Relaxed surfaces of Cr4Al2O9 (P-3c1)

Miller indices refer to the conventional cell with roughly a = 4.9 Å, c = 13.4 Å. A slab's termination, or an adsorbate's site, needn't be the most stable one. Unless it was free, the lattice is the bulk crystal's, which may come from another functional.

A (0001) slab (4 Al, 8 Cr and 18 O atoms), relaxed in r2SCAN:
30
Lattice="4.9001 0 0 -2.45 4.2436 0 0 0 27.2879" pbc="T T F"
Cr 0 2.829 7.624
O 1.588 0.085 8.103
O 4.033 1.333 8.103
O 1.73 2.826 8.103
Al 0 0 9.038
Cr 2.45 1.415 9.303
O 3.442 0.017 10.305
O 0.744 1.254 10.305
O 3.164 2.972 10.305
Cr 0 2.829 11.2
Al 0 0 11.634
O -0.722 1.479 12.512
O 1.53 2.879 12.512
O -0.808 4.13 12.512
Cr 2.45 1.415 13.465
Cr 0 2.829 13.824
O 3.258 0.114 14.777
O 0.92 1.365 14.777
O 3.172 2.765 14.777
Al 0 0 15.655
Cr 2.45 1.415 16.089
O -0.714 1.272 16.984
O 1.706 2.99 16.984
O -0.992 4.226 16.984
Cr 0 2.829 17.986
Al 0 0 18.251
O 0.721 1.418 19.185
O -1.583 2.911 19.185
O 0.862 4.159 19.185
Cr 2.45 1.415 19.665

A (01-12) slab (12 Al, 24 Cr and 54 O atoms), relaxed in r2SCAN:
90
Lattice="4.9001 0 0 0 15.8259 0 0 0 23.7474" pbc="T T F"
O 0.764 1.836 7.19
O 1.686 9.749 7.19
O 1.715 4.503 7.287
O 0.858 7.088 7.252
O 0.735 12.416 7.287
O 1.592 15.001 7.252
Cr 0.102 3.602 7.629
Cr 2.348 11.515 7.629
Cr 2.332 0.904 7.665
Al 2.328 6.195 7.736
Cr 0.118 8.817 7.665
Al 0.122 14.108 7.736
O 3.884 5.139 8.212
O 3.372 7.688 8.159
O 3.466 13.052 8.212
O 3.978 15.601 8.159
O 3.374 2.511 8.258
O 3.976 10.424 8.258
Cr 4.885 1.376 8.928
Cr 2.466 9.289 8.928
Al 2.473 3.973 8.962
Cr 4.882 6.632 8.971
Al 4.878 11.886 8.962
Cr 2.468 14.545 8.971
O 0.797 3.188 9.383
O 1.703 5.782 9.426
O 1.653 11.101 9.383
O 0.747 13.695 9.426
O 1.726 0.544 9.454
O 0.724 8.457 9.454
O 3.181 4.031 10.704
O 4.169 11.944 10.704
O 4.086 1.386 10.764
O 4.158 6.706 10.812
O 3.264 9.299 10.764
O 3.192 14.619 10.812
Al 2.468 0.573 11.177
Cr 4.891 3.184 11.188
Cr 2.445 5.856 11.189
Al 4.882 8.486 11.177
Cr 2.459 11.097 11.188
Cr 0.005 13.769 11.189
O 1.538 2.059 11.83
O 0.912 9.972 11.83
O 0.912 4.768 11.918
O 1.426 7.37 11.874
O 1.538 12.681 11.918
O 1.024 15.283 11.874
Cr 0.005 0.972 12.558
Cr 2.459 3.643 12.559
Al 4.882 6.254 12.57
Cr 2.445 8.885 12.558
Cr 4.891 11.556 12.559
Al 2.468 14.167 12.57
O 3.192 0.121 12.935
O 4.158 8.034 12.935
O 4.169 2.796 13.043
O 3.264 5.441 12.984
O 3.181 10.709 13.043
O 4.086 13.354 12.984
O 0.747 1.045 14.322
O 0.724 6.284 14.293
O 1.703 8.958 14.322
O 1.726 14.197 14.293
O 1.653 3.639 14.365
O 0.798 11.552 14.365
Cr 2.468 0.196 14.776
Al 4.878 2.854 14.786
Cr 2.466 5.451 14.819
Cr 4.882 8.109 14.776
Al 2.473 10.767 14.786
Cr 4.885 13.364 14.819
O 3.466 1.688 15.535
O 3.976 4.316 15.489
O 3.884 9.601 15.535
O 3.374 12.229 15.489
O 3.372 7.052 15.588
O 3.978 14.965 15.588
Al 0.122 0.632 16.011
Al 2.328 8.545 16.011
Cr 2.348 3.226 16.118
Cr 0.118 5.923 16.083
Cr 0.102 11.139 16.118
Cr 2.332 13.836 16.083
O 0.735 2.325 16.461
O 0.858 7.652 16.495
O 1.715 10.238 16.461
O 1.592 15.565 16.495
O 1.686 4.992 16.558
O 0.764 12.905 16.558

A (01-13) slab (16 Al, 32 Cr and 72 O atoms), relaxed in r2SCAN:
120
Lattice="4.9001 0 0 -2.45 18.4527 0 0 0 27.915" pbc="T T F"
O 3.701 4.499 7.339
O 4.227 1.631 7.703
Al 0.031 3.304 7.821
O 1.101 4.824 7.929
O 0.8 17.44 8.149
Cr 2.609 0.814 8.235
Cr -0.226 5.954 8.341
O 1.559 2.434 8.477
O 1.617 14.86 8.727
Cr 2.367 16.636 8.797
Cr 2.544 4.182 8.892
O -1.482 18.328 9.064
O 3.113 6.021 9.197
O 0.729 12.337 9.246
Al 0.137 14.088 9.365
Al 0.074 1.444 9.483
O -0.899 15.624 9.504
O 4.242 3.297 9.557
O 1.644 9.696 9.679
Cr 2.331 11.517 9.762
Cr 0.02 17.344 9.946
O 3.299 0.745 10.033
O -1.434 13.131 10.041
O 0.717 7.024 10.096
Cr 0.051 8.893 10.314
Cr 2.482 14.749 10.502
O -0.939 10.576 10.598
O 1.758 16.631 10.624
O 1.715 4.493 10.731
Al 2.345 6.345 10.762
Al -0.033 12.152 10.997
O 3.326 7.915 11.096
O 0.753 14.007 11.104
O 0.768 1.834 11.167
Cr 0.02 3.726 11.279
Cr 2.436 9.603 11.482
O 1.636 11.466 11.561
O 3.877 5.336 11.692
Cr 2.47 1.1 11.801
O -0.778 17.699 11.755
Cr -0.059 6.961 12.014
O 0.707 8.844 12.11
O 3.377 2.797 12.195
O -1.697 15.181 12.297
Al 2.494 17 12.307
Al 2.452 4.385 12.545
O 1.681 6.227 12.542
O 4.01 0.118 12.67
O -0.733 12.54 12.696
Cr 0.015 14.423 12.823
Cr 0.016 1.824 13.057
O 0.822 3.672 13.115
O 1.039 16.034 13.22
O 3.257 9.959 13.258
Cr 2.457 11.804 13.331
Cr 0.031 17.659 13.61
O 1.744 1.077 13.672
O -0.753 7.416 13.791
Al -0.027 9.227 13.809
O 1.544 13.497 13.753
Al 2.478 15.083 14.106
O -1.696 16.894 14.124
O 3.157 4.78 14.243
O 0.907 10.813 14.162
Cr 2.42 6.651 14.304
Cr -0.006 12.506 14.584
O 1.412 8.276 14.695
O -0.806 14.351 14.657
O 4.079 2.186 14.799
Cr -0.015 4.033 14.858
Cr 2.436 9.887 15.092
O 0.891 5.74 15.244
O 3.184 11.77 15.219
Al 2.449 1.472 15.37
O 0.77 18.083 15.373
Al -0.043 7.31 15.608
O -0.752 9.129 15.617
O 1.524 3.06 15.719
O 1.744 15.466 15.804
Cr 2.51 17.349 15.901
Cr 2.431 4.758 16.114
O 1.024 0.522 16.223
O 3.229 6.611 16.16
O 0.815 12.843 16.354
Cr 0.015 14.707 16.433
Cr -0.019 2.131 16.636
O 4.133 4.023 16.748
O 1.698 10.303 16.811
O -0.875 16.395 16.818
Al 2.484 12.158 16.918
O 3.186 1.364 17.184
Al 0.106 17.965 17.153
O 0.694 7.679 17.29
O -1.51 13.734 17.317
Cr -0.031 9.561 17.413
Cr 2.4 15.417 17.601
O 1.734 17.286 17.819
O 1.602 5.112 17.882
O -1.015 11.179 17.874
Cr 2.431 6.966 17.969
Cr 0.12 12.793 18.153
O 0.807 14.614 18.236
O 0.659 2.561 18.358
Al -0.073 4.414 18.432
O 3.35 8.686 18.411
Al 2.314 10.222 18.55
O 1.722 11.973 18.669
O -0.662 18.289 18.718
O 3.933 5.982 18.851
Cr 2.358 1.675 19.023
Cr 0.085 7.674 19.118
O 0.834 9.45 19.188
O 3.342 3.423 19.438
Cr -2.223 18.355 19.574
Cr 2.292 5.043 19.68
O 1.651 6.87 19.766
O 3.8 1.033 19.986
Al -0.03 2.553 20.094
O 0.675 4.226 20.212
O 1.2 1.359 20.575

A (01-11) slab (12 Al, 24 Cr and 54 O atoms), relaxed in r2SCAN with the first 34 atoms held:
90
Lattice="4.9001 0 0 -2.45 14.0156 0 0 0 26.9224" pbc="T T F"
O 3.177 2.814 11.184
Cr 0 1.88 11.414
Al 0 10.858 11.53
O 1.644 9.984 11.694
O 1.533 0.618 11.768
O -0.722 5.374 11.961
Cr 2.45 4.473 12.075
Cr 2.45 13.397 12.208
O 0.722 12.496 12.321
O 0.917 3.237 12.515
O 3.256 7.886 12.589
Al 0 7.012 12.752
Cr 2.45 1.975 12.868
O 4.173 1.04 13.098
O 1.443 5.752 13.153
O -0.727 10.465 13.207
Cr 2.45 9.53 13.437
Al 0 4.493 13.553
O 3.256 3.619 13.716
O 0.917 8.268 13.79
O -1.729 13.024 13.984
Cr 0 12.123 14.097
Cr 2.45 7.032 14.23
O -0.722 6.131 14.344
O 1.533 10.887 14.537
O 1.644 1.521 14.611
Al 0 0.647 14.775
Cr 0 9.625 14.891
O 3.177 8.69 15.121
O 0.727 4.099 15.229
O 1.007 13.403 15.175
Cr 2.45 3.165 15.459
Al 2.45 12.143 15.575
O -0.806 11.269 15.738
O 0.739 1.588 7.189
Cr 2.359 0.735 7.579
O 1.331 13.476 7.665
O 1.708 4.143 7.977
Cr 0.097 3.202 8.092
O -1.497 11.129 8.27
Cr -0.071 12.1 8.289
O 3.366 2.01 8.488
O 0.828 6.645 8.596
Cr -0.085 0.665 8.758
Al 2.313 5.695 8.838
O 3.874 4.525 9.041
O -0.79 13.757 9.031
O 1.682 9.181 9.217
Cr 0.095 8.221 9.449
Al 2.446 3.259 9.516
O 0.805 2.335 9.667
O 3.356 6.994 9.654
Cr 2.491 10.788 9.934
O 0.786 11.796 9.929
Cr -0.033 5.782 10.155
O 1.697 4.841 10.36
O -0.899 9.599 10.489
O 4.069 0.252 10.562
Cr 2.447 8.364 10.822
Al 0.004 13.374 10.77
O 0.716 7.409 11.082
O -1.422 12.127 11.098
O 3.972 1.892 15.822
O 1.711 6.681 15.955
Cr -0.001 5.702 16.14
Cr 2.463 0.672 16.188
O -1.691 13.749 16.376
O 3.337 4.536 16.598
O 0.814 9.152 16.63
Al 2.491 8.266 16.824
O 1.661 2.264 17.134
Cr -0.069 3.292 17.098
O -1.005 6.987 17.268
O 1.75 11.777 17.28
Al 2.322 5.819 17.477
Cr 0.009 10.751 17.482
O 0.835 4.887 17.729
O 3.338 0.254 17.931
O -1.523 9.539 17.873
Cr 0.116 8.287 18.221
Cr -2.298 13.436 18.203
O 1.734 7.375 18.34
Al 2.564 1.843 18.604
O -0.902 12.077 18.628
O 3.955 2.812 18.72
Cr 2.35 10.905 18.873
O 0.776 9.924 19.087
Al 0.17 13.288 19.299
O 1.498 0.628 19.476
O 1.686 12.579 19.766
